Relaxed structures from a DFT study of interstitial B at the (211) twin boundary in C11b WSi2

They can include metastable forms and reference structures, such as a clean host or a free molecule. Learned potentials proposed many of the starting structures, and made any amorphous part.

A periodic cell (BSi108W54), relaxed in r2SCAN with the first 27 atoms held:
163
Lattice="9.3358 3.9674 0 -2.8725 7.9348 0 0 0 25.8618" pbc="T T T"
W 0.801 2.884 0
Si 3.208 4.11 0
Si 0.976 5.38 0
Si 8.158 5.38 0
W 2.955 6.852 0
Si -1.82 8.077 0
Si 5.362 8.077 0
Si 3.13 9.347 0
W 5.109 10.819 0
Si 2.856 1.69 1.214
Si 5.011 5.657 1.214
Si 7.165 9.625 1.214
W 5.042 3.079 1.57
W 0.015 7.047 1.57
W 7.197 7.046 1.57
Si 0.013 4.447 1.991
Si 7.195 4.447 1.991
Si 2.168 8.414 1.991
Si 0.013 4.447 23.871
Si 7.195 4.447 23.871
Si 2.168 8.414 23.871
W 5.042 3.079 24.292
W 0.015 7.047 24.292
W 7.197 7.046 24.292
Si 2.856 1.69 24.648
Si 5.011 5.657 24.648
Si 7.165 9.625 24.648
Si 0.034 1.904 2.438
Si 2.187 5.871 2.439
Si 4.342 9.839 2.439
W 2.14 3.312 2.952
W 4.294 7.28 2.951
W 6.449 11.247 2.952
Si 4.281 4.708 3.417
Si -0.746 8.676 3.417
Si 6.435 8.676 3.416
Si 4.31 2.173 3.855
Si -0.716 6.141 3.854
Si 6.465 6.14 3.854
W -0.724 3.568 4.333
W 6.457 3.567 4.334
W 1.431 7.535 4.335
Si 1.425 4.983 4.83
Si 8.606 4.982 4.829
Si 3.578 8.95 4.829
Si 1.437 2.44 5.256
Si 3.59 6.406 5.255
Si 5.745 10.374 5.255
W 3.585 3.834 5.756
W -1.441 7.804 5.755
W 5.738 7.802 5.753
Si -1.449 5.234 6.216
Si 5.732 5.234 6.216
Si 0.706 9.201 6.22
Si 5.737 2.696 6.682
Si 0.711 6.666 6.687
Si 7.894 6.667 6.677
W 7.885 4.097 7.149
W 2.861 8.062 7.149
W 0.704 4.097 7.15
Si 0.702 1.525 7.646
Si 2.854 5.489 7.645
Si 5.008 9.458 7.642
Si 2.865 2.942 8.077
Si -2.158 6.916 8.069
Si 5.014 6.915 8.071
W 5.016 4.359 8.572
W -0.01 8.332 8.574
W 7.165 8.333 8.56
Si -0.021 5.765 9.05
Si 7.152 5.758 9.026
Si 2.136 9.715 9.047
Si 0.02 3.236 9.484
Si 7.186 3.218 9.484
Si 2.163 7.169 9.492
W -0.003 0.644 9.945
W 2.16 4.619 9.938
W 4.304 8.588 9.957
Si 2.101 2.063 10.502
Si 4.249 6.029 10.468
Si 6.41 9.999 10.452
Si 4.276 3.475 10.883
Si -0.735 7.452 10.915
Si 6.396 7.464 10.895
W 6.408 4.846 11.338
W -0.819 4.863 11.334
W 1.43 8.773 11.334
Si 8.463 6.193 11.568
Si 1.405 6.168 11.736
Si 3.588 10.206 11.709
W 1.355 1.134 12.947
Si 3.48 2.491 12.88
B -0.081 3.369 12.88
Si 8.255 3.832 12.891
W 3.586 5.033 12.937
Si 5.516 6.541 12.935
Si -1.73 6.562 12.928
Si 3.266 7.759 12.875
W 5.648 9.029 12.928
Si 1.609 3.762 13.597
Si 1.447 6.288 14.108
Si 3.623 10.199 14.136
Si 8.475 6.155 14.221
W 6.43 4.844 14.518
W -0.76 4.86 14.5
W 1.44 8.806 14.522
Si -0.725 7.457 14.937
Si 4.336 3.448 14.954
Si 6.422 7.473 14.954
Si 2.149 2.031 15.406
Si 4.286 6.033 15.391
Si 6.432 10.006 15.39
W 0.024 0.661 15.919
W 2.165 4.605 15.867
W 4.325 8.591 15.911
Si 0.001 3.218 16.396
Si 7.208 3.22 16.366
Si 2.189 7.186 16.368
Si -0.001 5.765 16.812
Si 7.166 5.759 16.826
Si 2.16 9.721 16.817
W 5.021 4.365 17.284
W 0.016 8.322 17.29
W 7.186 8.337 17.288
Si 2.882 2.95 17.784
Si -2.145 6.918 17.786
Si 5.033 6.92 17.786
Si 0.718 1.524 18.219
Si 5.022 9.462 18.217
Si 2.883 5.492 18.25
W 0.728 4.102 18.702
W 7.896 4.099 18.706
W 2.874 8.063 18.707
Si 5.752 2.699 19.181
Si 0.723 6.668 19.177
Si 7.905 6.669 19.182
Si -1.437 5.236 19.643
Si 5.747 5.236 19.645
Si 0.719 9.201 19.645
W 3.597 3.835 20.104
W -1.431 7.806 20.103
W 5.751 7.806 20.103
Si 1.448 2.441 20.608
Si 3.602 6.41 20.61
Si 5.755 10.377 20.605
Si 1.433 4.984 21.037
Si 8.614 4.983 21.033
Si 3.588 8.951 21.034
W -0.716 3.57 21.523
W 6.465 3.569 21.526
W 1.438 7.536 21.526
Si 4.318 2.172 22.011
Si -0.711 6.142 22.008
Si 6.472 6.141 22.009
Si 4.287 4.708 22.446
Si -0.741 8.676 22.445
Si 6.441 8.677 22.444
W 2.145 3.313 22.909
W 4.3 7.281 22.909
W 6.454 11.248 22.908
Si 0.037 1.905 23.425
Si 2.192 5.872 23.427
Si 4.346 9.84 23.425

A periodic cell (BSi108W54), relaxed in r2SCAN with the first 27 atoms held:
163
Lattice="9.3358 3.9674 0 -2.8725 7.9348 0 0 0 25.8618" pbc="T T T"
W 0.801 2.884 0
Si 3.208 4.11 0
Si 0.976 5.38 0
Si 8.158 5.38 0
W 2.955 6.852 0
Si -1.82 8.077 0
Si 5.362 8.077 0
Si 3.13 9.347 0
W 5.109 10.819 0
Si 2.856 1.69 1.214
Si 5.011 5.657 1.214
Si 7.165 9.625 1.214
W 5.042 3.079 1.57
W 0.015 7.047 1.57
W 7.197 7.046 1.57
Si 0.013 4.447 1.991
Si 7.195 4.447 1.991
Si 2.168 8.414 1.991
Si 0.013 4.447 23.871
Si 7.195 4.447 23.871
Si 2.168 8.414 23.871
W 5.042 3.079 24.292
W 0.015 7.047 24.292
W 7.197 7.046 24.292
Si 2.856 1.69 24.648
Si 5.011 5.657 24.648
Si 7.165 9.625 24.648
Si 0.038 1.903 2.436
Si 2.193 5.871 2.433
Si 4.347 9.839 2.436
W 2.146 3.312 2.95
W 4.301 7.28 2.953
W 6.454 11.246 2.952
Si 4.288 4.707 3.416
Si -0.74 8.674 3.416
Si 6.442 8.675 3.417
Si 4.319 2.171 3.85
Si -0.709 6.139 3.853
Si 6.473 6.139 3.854
W -0.714 3.566 4.336
W 6.467 3.567 4.334
W 1.441 7.533 4.332
Si 1.437 4.98 4.821
Si 8.616 4.98 4.829
Si 3.591 8.949 4.825
Si 1.45 2.436 5.25
Si 3.605 6.406 5.251
Si 5.756 10.373 5.258
W 3.6 3.832 5.753
W -1.429 7.8 5.754
W 5.755 7.802 5.76
Si -1.433 5.231 6.216
Si 5.75 5.232 6.219
Si 0.722 9.199 6.213
Si 5.755 2.695 6.68
Si 0.727 6.66 6.671
Si 7.907 6.661 6.681
W 0.729 4.093 7.15
W 2.88 8.059 7.148
W 7.898 4.093 7.154
Si 0.719 1.512 7.637
Si 2.887 5.485 7.615
Si 5.022 9.457 7.65
Si 2.888 2.944 8.074
Si -2.147 6.914 8.078
Si 5.04 6.914 8.078
W 5.031 4.359 8.574
W 0.021 8.319 8.556
W 7.189 8.332 8.568
Si 0.017 5.757 9.027
Si 2.163 9.722 9.047
Si 7.178 5.751 9.058
Si 0.011 3.189 9.45
Si 7.213 3.22 9.502
Si 2.185 7.186 9.457
W 0.025 0.649 9.946
W 2.169 4.594 9.975
W 4.322 8.575 9.963
Si 2.148 2.033 10.429
Si 4.293 6.014 10.467
Si 6.412 9.992 10.473
Si 4.335 3.461 10.92
Si 6.447 7.44 10.922
Si -0.728 7.456 10.896
W -0.754 4.803 11.283
W 1.43 8.815 11.331
W 6.449 4.842 11.355
Si -0.73 2.254 11.746
Si 1.594 6.319 11.717
Si 3.62 10.205 11.72
Si 1.345 3.69 12.311
W 1.376 1.09 12.889
W 3.572 5.015 12.911
Si -1.735 6.526 12.902
Si 5.506 6.523 12.928
W 5.628 9.019 12.941
Si 3.416 2.513 12.967
Si 8.27 3.838 12.999
B 0.332 5.496 12.976
Si 3.274 7.8 12.964
Si -0.751 2.303 14.148
Si 1.596 6.282 14.195
Si 3.583 10.212 14.162
W 6.412 4.85 14.528
W 1.415 8.802 14.54
W -0.892 4.857 14.566
Si 4.277 3.488 14.963
Si 6.396 7.433 14.957
Si -0.763 7.466 14.954
Si 2.087 2.075 15.366
Si 4.262 6.022 15.412
Si 6.388 10.009 15.421
W -0.015 0.659 15.896
W 2.16 4.627 15.948
W 4.294 8.585 15.906
Si 0.007 3.231 16.348
Si 7.18 3.228 16.378
Si 2.155 7.193 16.428
Si -0.018 5.769 16.821
Si 7.16 5.765 16.814
Si 2.131 9.73 16.819
W 5.013 4.363 17.3
W -0.016 8.34 17.297
W 7.165 8.336 17.31
Si 2.862 2.945 17.791
Si -2.168 6.924 17.787
Si 5.017 6.919 17.794
Si 0.692 1.53 18.209
Si 2.855 5.491 18.231
Si 5.005 9.463 18.22
W 0.699 4.099 18.713
W 7.883 4.101 18.714
W 2.86 8.069 18.726
Si 5.736 2.701 19.185
Si 0.705 6.669 19.184
Si 7.891 6.669 19.181
Si -1.451 5.24 19.645
Si 5.732 5.237 19.646
Si 0.703 9.205 19.647
W 3.585 3.837 20.113
W -1.445 7.808 20.109
W 5.737 7.806 20.111
Si 1.433 2.442 20.605
Si 3.59 6.409 20.611
Si 5.744 10.378 20.606
Si 1.422 4.984 21.031
Si 8.604 4.986 21.032
Si 3.579 8.954 21.04
W -0.725 3.57 21.53
W 6.458 3.57 21.531
W 1.43 7.537 21.531
Si 4.309 2.174 22.009
Si -0.718 6.142 22.008
Si 6.464 6.142 22.009
Si 4.28 4.71 22.447
Si -0.747 8.678 22.445
Si 6.435 8.678 22.446
W 2.139 3.314 22.912
W 4.295 7.281 22.915
W 6.449 11.249 22.912
Si 0.033 1.905 23.422
Si 2.187 5.872 23.423
Si 4.343 9.84 23.425

A periodic cell (BSi108W54), relaxed in r2SCAN with the first 27 atoms held:
163
Lattice="9.3358 3.9674 0 -2.8725 7.9348 0 0 0 25.8618" pbc="T T T"
W 0.801 2.884 0
Si 3.208 4.11 0
Si 0.976 5.38 0
Si 8.158 5.38 0
W 2.955 6.852 0
Si -1.82 8.077 0
Si 5.362 8.077 0
Si 3.13 9.347 0
W 5.109 10.819 0
Si 2.856 1.69 1.214
Si 5.011 5.657 1.214
Si 7.165 9.625 1.214
W 5.042 3.079 1.57
W 0.015 7.047 1.57
W 7.197 7.046 1.57
Si 0.013 4.447 1.991
Si 7.195 4.447 1.991
Si 2.168 8.414 1.991
Si 0.013 4.447 23.871
Si 7.195 4.447 23.871
Si 2.168 8.414 23.871
W 5.042 3.079 24.292
W 0.015 7.047 24.292
W 7.197 7.046 24.292
Si 2.856 1.69 24.648
Si 5.011 5.657 24.648
Si 7.165 9.625 24.648
Si 0.037 1.905 2.44
Si 2.192 5.872 2.436
Si 4.346 9.841 2.438
W 2.145 3.313 2.953
W 4.3 7.282 2.951
W 6.455 11.249 2.954
Si 4.288 4.709 3.417
Si -0.74 8.678 3.42
Si 6.442 8.678 3.419
Si 4.319 2.174 3.852
Si -0.71 6.143 3.857
Si 6.473 6.143 3.855
W -0.715 3.571 4.34
W 6.467 3.57 4.336
W 1.439 7.538 4.335
Si 1.434 4.986 4.827
Si 8.616 4.985 4.833
Si 3.59 8.954 4.83
Si 1.448 2.442 5.258
Si 3.605 6.412 5.25
Si 5.756 10.378 5.261
W 3.601 3.836 5.756
W -1.43 7.808 5.763
W 5.753 7.807 5.759
Si -1.435 5.239 6.224
Si 5.75 5.238 6.221
Si 0.721 9.204 6.221
Si 5.755 2.701 6.685
Si 0.723 6.673 6.689
Si 7.906 6.667 6.685
W 0.73 4.105 7.158
W 7.901 4.1 7.16
W 2.876 8.068 7.154
Si 2.89 5.503 7.59
Si 0.723 1.524 7.654
Si 5.024 9.463 7.651
Si 2.883 2.95 8.088
Si -2.148 6.923 8.088
Si 5.041 6.922 8.082
W 5.025 4.369 8.575
W 0.014 8.329 8.578
W 7.189 8.335 8.575
Si -0.005 5.773 9.041
Si 7.177 5.76 9.059
Si 2.16 9.726 9.053
Si -0.005 3.21 9.461
Si 7.217 3.224 9.503
Si 2.191 7.188 9.496
W 0.024 0.668 9.971
W 2.17 4.613 9.971
W 4.328 8.588 9.957
Si 2.119 2.068 10.512
Si 4.293 6.033 10.473
Si 6.435 10.001 10.472
Si 4.341 3.471 10.915
Si -0.72 7.447 10.924
Si 6.456 7.45 10.931
W 6.459 4.848 11.346
W -0.736 4.857 11.337
W 1.436 8.812 11.339
Si -0.715 2.291 11.733
Si 3.625 10.205 11.722
Si 1.412 6.286 11.765
B 1.372 4.089 11.856
Si 3.412 2.507 12.919
Si 8.287 3.817 12.934
W 3.519 5.011 12.912
Si -1.692 6.518 12.934
Si 5.482 6.509 12.922
Si 3.264 7.78 12.942
W 5.664 9.007 12.93
W 1.371 1.075 12.961
Si 1.231 3.63 13.694
Si -0.783 2.259 14.112
Si 1.377 6.276 14.109
Si 3.603 10.2 14.14
W 6.434 4.844 14.512
W 1.415 8.806 14.532
W -0.8 4.857 14.556
Si 4.311 3.462 14.943
Si 6.424 7.444 14.934
Si -0.752 7.441 14.951
Si 2.146 2.012 15.427
Si 4.261 6.017 15.375
Si 6.396 9.996 15.405
W -0.004 0.653 15.905
W 2.139 4.596 15.851
W 4.301 8.577 15.9
Si -0.032 3.199 16.401
Si 7.189 3.218 16.363
Si 2.164 7.176 16.362
Si -0.026 5.757 16.82
Si 7.152 5.752 16.807
Si 2.143 9.717 16.814
W 5.004 4.359 17.283
W -0.002 8.315 17.304
W 7.16 8.324 17.299
Si 2.865 2.945 17.782
Si -2.167 6.914 17.78
Si 5.018 6.911 17.779
Si 0.702 1.513 18.217
Si 2.863 5.486 18.238
Si 5.005 9.454 18.213
W 0.712 4.093 18.702
W 7.88 4.092 18.706
W 2.859 8.056 18.704
Si 5.737 2.693 19.178
Si 0.71 6.66 19.18
Si 7.889 6.66 19.179
Si -1.453 5.23 19.639
Si 5.733 5.231 19.64
Si 0.707 9.197 19.644
W 3.586 3.83 20.103
W -1.444 7.799 20.105
W 5.736 7.799 20.105
Si 1.436 2.435 20.605
Si 3.591 6.404 20.606
Si 5.743 10.371 20.603
Si 1.424 4.979 21.034
Si 8.604 4.978 21.03
Si 3.578 8.947 21.031
W -0.724 3.566 21.523
W 6.457 3.565 21.526
W 1.43 7.532 21.527
Si 4.311 2.17 22.009
Si -0.718 6.138 22.007
Si 6.464 6.138 22.006
Si 4.281 4.706 22.444
Si -0.747 8.674 22.444
Si 6.435 8.674 22.443
W 2.14 3.31 22.908
W 4.293 7.277 22.909
W 6.448 11.245 22.908
Si 0.033 1.903 23.421
Si 2.188 5.87 23.424
Si 4.342 9.838 23.422

A periodic cell (BSi108W54), relaxed in r2SCAN with the first 27 atoms held:
163
Lattice="9.3358 3.9674 0 -2.8725 7.9348 0 0 0 25.8618" pbc="T T T"
W 0.801 2.884 0
Si 3.208 4.11 0
Si 0.976 5.38 0
Si 8.158 5.38 0
W 2.955 6.852 0
Si -1.82 8.077 0
Si 5.362 8.077 0
Si 3.13 9.347 0
W 5.109 10.819 0
Si 2.856 1.69 1.214
Si 5.011 5.657 1.214
Si 7.165 9.625 1.214
W 5.042 3.079 1.57
W 0.015 7.047 1.57
W 7.197 7.046 1.57
Si 0.013 4.447 1.991
Si 7.195 4.447 1.991
Si 2.168 8.414 1.991
Si 0.013 4.447 23.871
Si 7.195 4.447 23.871
Si 2.168 8.414 23.871
W 5.042 3.079 24.292
W 0.015 7.047 24.292
W 7.197 7.046 24.292
Si 2.856 1.69 24.648
Si 5.011 5.657 24.648
Si 7.165 9.625 24.648
Si 0.035 1.904 2.441
Si 2.189 5.87 2.439
Si 4.346 9.838 2.436
W 2.143 3.311 2.961
W 4.297 7.277 2.956
W 6.452 11.246 2.96
Si 4.284 4.705 3.419
Si -0.743 8.674 3.421
Si 6.44 8.674 3.419
Si 4.314 2.17 3.856
Si -0.712 6.139 3.858
Si 6.471 6.139 3.855
W -0.719 3.567 4.345
W 6.462 3.565 4.34
W 1.436 7.532 4.345
Si 1.431 4.977 4.836
Si 8.612 4.979 4.836
Si 3.588 8.946 4.82
Si 1.442 2.438 5.265
Si 3.6 6.401 5.255
Si 5.753 10.371 5.263
W 3.596 3.829 5.769
W -1.434 7.802 5.771
W 5.747 7.799 5.762
Si -1.441 5.23 6.23
Si 5.747 5.229 6.22
Si 0.711 9.201 6.227
Si 5.756 2.687 6.677
Si 0.713 6.66 6.681
Si 7.904 6.663 6.691
W 0.717 4.096 7.175
W 7.895 4.088 7.167
W 2.877 8.057 7.157
Si 2.878 5.474 7.647
Si 0.703 1.525 7.657
Si 5.023 9.446 7.654
Si 2.872 2.957 8.108
Si -2.153 6.911 8.091
Si 5.041 6.913 8.072
W 5.044 4.342 8.577
W -0.001 8.332 8.587
W 7.176 8.324 8.585
Si -0.024 5.747 9.069
Si 7.205 5.75 9.058
Si 2.152 9.725 9.056
Si 2.083 7.178 9.362
Si 0.043 3.225 9.526
Si 7.222 3.204 9.514
W 0.02 0.652 9.963
W 2.183 4.664 9.994
W 4.306 8.54 10.003
Si 4.478 5.961 10.398
Si 2.133 2.063 10.493
Si 6.418 9.988 10.492
Si 4.32 3.459 10.938
Si 6.472 7.436 10.94
Si -0.753 7.459 10.929
W -0.771 4.837 11.348
B 2.967 6.944 11.259
W 6.478 4.824 11.357
W 1.441 8.8 11.356
Si -0.698 2.266 11.738
Si 3.624 10.196 11.766
Si 1.212 6.176 11.906
W 1.359 1.085 12.937
Si 3.335 2.563 12.927
W 3.514 5.096 12.876
Si -1.701 6.526 12.939
Si 5.549 6.497 12.946
W 5.677 8.993 12.939
Si 1.08 3.791 13.009
Si 8.303 3.814 12.992
Si 3.359 7.803 13.248
Si -0.731 2.281 14.141
Si 3.575 10.249 14.136
Si 1.405 6.282 14.166
W -0.763 4.853 14.522
W 6.441 4.852 14.525
W 1.402 8.845 14.526
Si 4.285 3.495 14.938
Si -0.74 7.459 14.941
Si 6.457 7.448 14.953
Si 2.104 2.069 15.389
Si 4.262 6.029 15.371
Si 6.417 9.998 15.388
W -0.002 0.654 15.889
W 2.151 4.629 15.88
W 4.3 8.583 15.862
Si 0.009 3.227 16.363
Si 7.196 3.223 16.367
Si 2.157 7.196 16.381
Si -0.021 5.764 16.807
Si 7.167 5.763 16.809
Si 2.138 9.737 16.806
W 5.02 4.369 17.281
W -0.009 8.338 17.284
W 7.168 8.336 17.287
Si 2.867 2.957 17.773
Si -2.159 6.923 17.777
Si 5.02 6.923 17.772
Si 0.702 1.528 18.207
Si 2.859 5.494 18.205
Si 5.014 9.46 18.213
W 0.708 4.102 18.698
W 7.889 4.1 18.701
W 2.865 8.071 18.7
Si 5.74 2.704 19.172
Si 0.713 6.67 19.174
Si 7.895 6.669 19.174
Si -1.447 5.239 19.636
Si 5.735 5.239 19.635
Si 0.707 9.207 19.635
W 3.587 3.84 20.097
W -1.441 7.807 20.098
W 5.741 7.806 20.098
Si 1.438 2.443 20.599
Si 3.592 6.41 20.599
Si 5.746 10.377 20.599
Si 1.426 4.985 21.026
Si 8.607 4.985 21.028
Si 3.58 8.953 21.028
W -0.722 3.571 21.521
W 6.458 3.571 21.522
W 1.431 7.538 21.521
Si 4.311 2.175 22.004
Si -0.716 6.143 22.005
Si 6.466 6.142 22.005
Si 4.282 4.71 22.441
Si -0.745 8.677 22.441
Si 6.436 8.677 22.441
W 2.141 3.314 22.905
W 4.295 7.28 22.906
W 6.449 11.248 22.906
Si 0.033 1.905 23.419
Si 2.187 5.873 23.419
Si 4.342 9.84 23.419

A periodic cell (BSi108W54), relaxed in r2SCAN with the first 27 atoms held:
163
Lattice="9.3358 3.9674 0 -2.8725 7.9348 0 0 0 25.8618" pbc="T T T"
W 0.801 2.884 0
Si 3.208 4.11 0
Si 0.976 5.38 0
Si 8.158 5.38 0
W 2.955 6.852 0
Si -1.82 8.077 0
Si 5.362 8.077 0
Si 3.13 9.347 0
W 5.109 10.819 0
Si 2.856 1.69 1.214
Si 5.011 5.657 1.214
Si 7.165 9.625 1.214
W 5.042 3.079 1.57
W 0.015 7.047 1.57
W 7.197 7.046 1.57
Si 0.013 4.447 1.991
Si 7.195 4.447 1.991
Si 2.168 8.414 1.991
Si 0.013 4.447 23.871
Si 7.195 4.447 23.871
Si 2.168 8.414 23.871
W 5.042 3.079 24.292
W 0.015 7.047 24.292
W 7.197 7.046 24.292
Si 2.856 1.69 24.648
Si 5.011 5.657 24.648
Si 7.165 9.625 24.648
Si 0.035 1.904 2.441
Si 2.19 5.872 2.439
Si 4.344 9.839 2.44
W 2.144 3.313 2.953
W 4.298 7.28 2.952
W 6.452 11.248 2.954
Si 4.285 4.709 3.419
Si -0.742 8.676 3.419
Si 6.439 8.676 3.419
Si 4.315 2.174 3.856
Si -0.712 6.141 3.857
Si 6.469 6.141 3.857
W -0.718 3.568 4.336
W 6.463 3.568 4.337
W 1.436 7.536 4.335
Si 1.43 4.982 4.832
Si 8.612 4.983 4.834
Si 3.586 8.95 4.833
Si 1.443 2.439 5.259
Si 3.599 6.406 5.257
Si 5.752 10.375 5.261
W 3.593 3.837 5.758
W -1.434 7.803 5.759
W 5.746 7.803 5.758
Si -1.441 5.233 6.222
Si 5.742 5.235 6.225
Si 0.715 9.203 6.219
Si 5.75 2.701 6.684
Si 0.723 6.665 6.681
Si 7.901 6.664 6.688
W 0.714 4.094 7.15
W 7.897 4.097 7.157
W 2.87 8.063 7.153
Si 0.711 1.522 7.653
Si 2.867 5.494 7.652
Si 5.021 9.46 7.653
Si 2.876 2.957 8.083
Si -2.153 6.914 8.081
Si 5.032 6.916 8.083
W 5.028 4.362 8.579
W 0.009 8.333 8.57
W 7.179 8.327 8.568
Si 0.001 5.747 9.033
Si 2.164 9.726 9.018
Si 7.176 5.757 9.062
Si 0.019 3.214 9.503
Si 7.206 3.225 9.507
Si 2.174 7.198 9.51
W 0.016 0.652 9.971
W 2.164 4.621 9.952
W 4.315 8.593 9.96
Si 2.124 2.067 10.447
Si 4.277 6.039 10.485
Si 6.417 9.981 10.478
Si -0.759 7.409 10.843
Si 4.301 3.512 10.921
Si 6.455 7.44 10.924
W -0.749 4.831 11.316
W 6.44 4.85 11.349
W 1.408 8.851 11.36
Si 1.428 6.218 11.732
Si 3.603 10.22 11.722
Si -0.727 2.272 11.753
W 1.488 0.992 12.931
Si 3.321 2.638 12.931
Si 1.057 3.824 12.931
Si 8.313 3.814 12.931
W 3.492 5.094 12.931
Si -1.65 6.48 12.931
Si 5.507 6.519 12.93
B 0.485 7.6 12.93
Si 3.319 7.812 12.932
W 5.669 9.007 12.931
Si -0.728 2.272 14.109
Si 1.427 6.218 14.13
Si 3.602 10.22 14.14
W -0.75 4.832 14.546
W 6.438 4.85 14.513
W 1.407 8.851 14.501
Si 4.3 3.511 14.941
Si 6.453 7.44 14.938
Si -0.76 7.409 15.018
Si 2.122 2.066 15.415
Si 4.276 6.039 15.377
Si 6.416 9.981 15.384
W 0.015 0.651 15.891
W 2.163 4.621 15.91
W 4.314 8.592 15.901
Si 0.017 3.214 16.359
Si 7.205 3.225 16.356
Si 2.173 7.198 16.353
Si -0.001 5.747 16.829
Si 7.175 5.758 16.8
Si 2.162 9.726 16.844
W 5.027 4.362 17.283
W 0.007 8.333 17.291
W 7.178 8.327 17.294
Si 2.875 2.956 17.779
Si -2.154 6.914 17.781
Si 5.03 6.916 17.779
Si 0.71 1.522 18.209
Si 2.866 5.494 18.21
Si 5.02 9.46 18.209
W 0.713 4.094 18.712
W 7.896 4.097 18.706
W 2.87 8.063 18.709
Si 5.749 2.702 19.178
Si 0.722 6.665 19.181
Si 7.9 6.664 19.174
Si -1.442 5.233 19.64
Si 5.742 5.235 19.637
Si 0.714 9.203 19.643
W 3.592 3.837 20.103
W -1.434 7.803 20.103
W 5.746 7.803 20.104
Si 1.443 2.439 20.603
Si 3.598 6.406 20.605
Si 5.752 10.375 20.601
Si 1.43 4.982 21.03
Si 8.612 4.983 21.028
Si 3.585 8.95 21.029
W -0.719 3.568 21.526
W 6.463 3.568 21.526
W 1.436 7.535 21.527
Si 4.315 2.173 22.006
Si -0.712 6.14 22.005
Si 6.469 6.141 22.005
Si 4.285 4.709 22.443
Si -0.743 8.676 22.443
Si 6.439 8.676 22.442
W 2.144 3.313 22.909
W 4.298 7.28 22.91
W 6.452 11.247 22.908
Si 0.035 1.904 23.421
Si 2.19 5.871 23.422
Si 4.344 9.839 23.422

A slab (BSi108W54), relaxed in r2SCAN with the first 27 atoms held:
163
Lattice="9.3358 3.9674 0 -2.8725 7.9348 0 0 0 38.05" pbc="T T F"
Si 0.029 4.459 16.328
Si 7.211 4.459 16.328
Si 2.183 8.426 16.328
W 5.057 3.091 16.752
W 0.03 7.058 16.752
W 7.212 7.058 16.752
Si 2.868 1.698 17.099
Si 5.023 5.665 17.099
Si 7.177 9.633 17.099
W 0.805 2.892 18.322
Si 3.208 4.113 18.301
Si 0.98 5.388 18.327
Si 8.161 5.387 18.327
W 2.959 6.859 18.322
Si -1.819 8.081 18.301
Si 5.363 8.081 18.301
Si 3.134 9.355 18.327
W 5.113 10.826 18.322
Si 2.838 1.694 19.545
Si 4.993 5.662 19.545
Si 7.147 9.629 19.545
W 5.024 3.082 19.888
W -0.003 7.05 19.888
W 7.179 7.05 19.888
Si 0.002 4.45 20.311
Si 7.183 4.449 20.311
Si 2.156 8.417 20.311
Si 1.235 6.333 6.495
Si 8.416 6.333 6.495
Si 3.389 10.301 6.495
W -0.725 4.82 7.058
W 6.456 4.82 7.058
W 1.429 8.787 7.058
Si 4.273 3.495 7.414
Si -0.754 7.462 7.414
Si 6.428 7.462 7.414
Si 2.178 2.006 7.846
Si 4.332 5.973 7.846
Si 6.486 9.941 7.846
W 0.004 0.661 8.361
W 2.158 4.628 8.361
W 4.313 8.595 8.361
Si 0.028 3.203 8.73
Si 7.209 3.203 8.73
Si 2.182 7.171 8.73
Si 0.004 5.776 9.274
Si 7.186 5.776 9.274
Si 2.159 9.744 9.274
W 5.041 4.365 9.784
W 0.014 8.332 9.784
W 7.195 8.332 9.784
Si 2.884 2.961 10.198
Si -2.143 6.928 10.198
Si 5.038 6.928 10.198
Si 0.731 1.538 10.645
Si 2.885 5.505 10.645
Si 5.04 9.472 10.645
W 0.737 4.107 11.155
W 7.918 4.107 11.155
W 2.891 8.074 11.155
Si 5.768 2.705 11.622
Si 0.741 6.672 11.622
Si 7.923 6.672 11.622
Si -1.421 5.254 12.089
Si 5.76 5.253 12.089
Si 0.733 9.221 12.089
W 3.608 3.849 12.567
W -1.419 7.816 12.567
W 5.763 7.816 12.567
Si 1.462 2.451 13.047
Si 3.616 6.418 13.047
Si 5.771 10.385 13.047
Si 1.448 4.995 13.471
Si 8.629 4.995 13.471
Si 3.602 8.963 13.471
W -0.699 3.582 13.981
W 6.482 3.582 13.981
W 1.455 7.549 13.981
Si 4.332 2.186 14.457
Si -0.695 6.153 14.457
Si 6.487 6.153 14.457
Si 4.301 4.723 14.888
Si -0.726 8.69 14.888
Si 6.455 8.69 14.888
W 2.158 3.326 15.372
W 4.312 7.293 15.372
W 6.467 11.26 15.372
Si 0.049 1.916 15.87
Si 2.204 5.883 15.87
Si 4.358 9.851 15.87
Si 0.021 1.909 20.768
Si 2.178 5.876 20.765
Si 4.331 9.844 20.77
W 2.129 3.316 21.282
W 4.284 7.284 21.285
W 6.437 11.25 21.284
Si 4.271 4.713 21.75
Si -0.758 8.678 21.746
Si 6.424 8.678 21.751
Si 4.304 2.177 22.179
Si -0.726 6.141 22.181
Si 6.456 6.142 22.185
W -0.734 3.57 22.662
W 6.447 3.571 22.663
W 1.422 7.537 22.658
Si 1.416 4.985 23.162
Si 8.593 4.986 23.169
Si 3.568 8.955 23.17
Si 1.43 2.442 23.584
Si 3.586 6.411 23.59
Si 5.737 10.377 23.589
W 3.58 3.842 24.09
W -1.445 7.807 24.09
W 5.732 7.808 24.096
Si 0.711 9.209 24.534
Si -1.453 5.232 24.558
Si 5.726 5.237 24.568
Si 5.729 2.699 25.034
Si 0.708 6.662 25.014
Si 7.882 6.665 25.028
W 0.705 4.093 25.481
W 7.878 4.101 25.489
W 2.85 8.065 25.487
Si 0.701 1.538 25.953
Si 2.866 5.5 25.967
Si 5.002 9.466 25.967
Si 2.867 2.956 26.425
Si -2.185 6.912 26.408
Si 5.013 6.922 26.445
W 5.008 4.349 26.919
W 0.001 8.325 26.877
W 7.165 8.326 26.908
Si 0.011 5.721 27.372
Si 7.134 5.762 27.41
Si 2.133 9.71 27.417
Si -0.031 3.217 27.877
Si 7.153 3.208 27.874
Si 2.133 7.172 27.883
W -0.031 0.656 28.271
W 2.145 4.608 28.29
W 4.271 8.577 28.284
Si 2.149 2.07 28.753
Si 4.299 6.016 28.802
Si 6.387 9.961 28.797
Si -0.883 7.398 28.982
Si 4.33 3.422 29.366
Si 6.498 7.43 29.357
W -0.726 4.93 29.69
W 6.462 4.881 29.695
W 1.37 8.773 29.762
Si -0.715 2.268 30.262
Si 1.55 6.178 30.277
Si 3.573 10.176 30.252
Si 1.368 3.702 30.652
Si 8.557 3.771 30.664
Si 3.555 7.689 30.672
B -0.137 7.132 30.805
W 1.486 1.047 30.936
W 3.594 5.04 31.033
W 5.698 9.035 31.033
Si 5.555 6.564 31.573
Si 3.277 2.653 31.708
Si -1.834 6.586 31.843
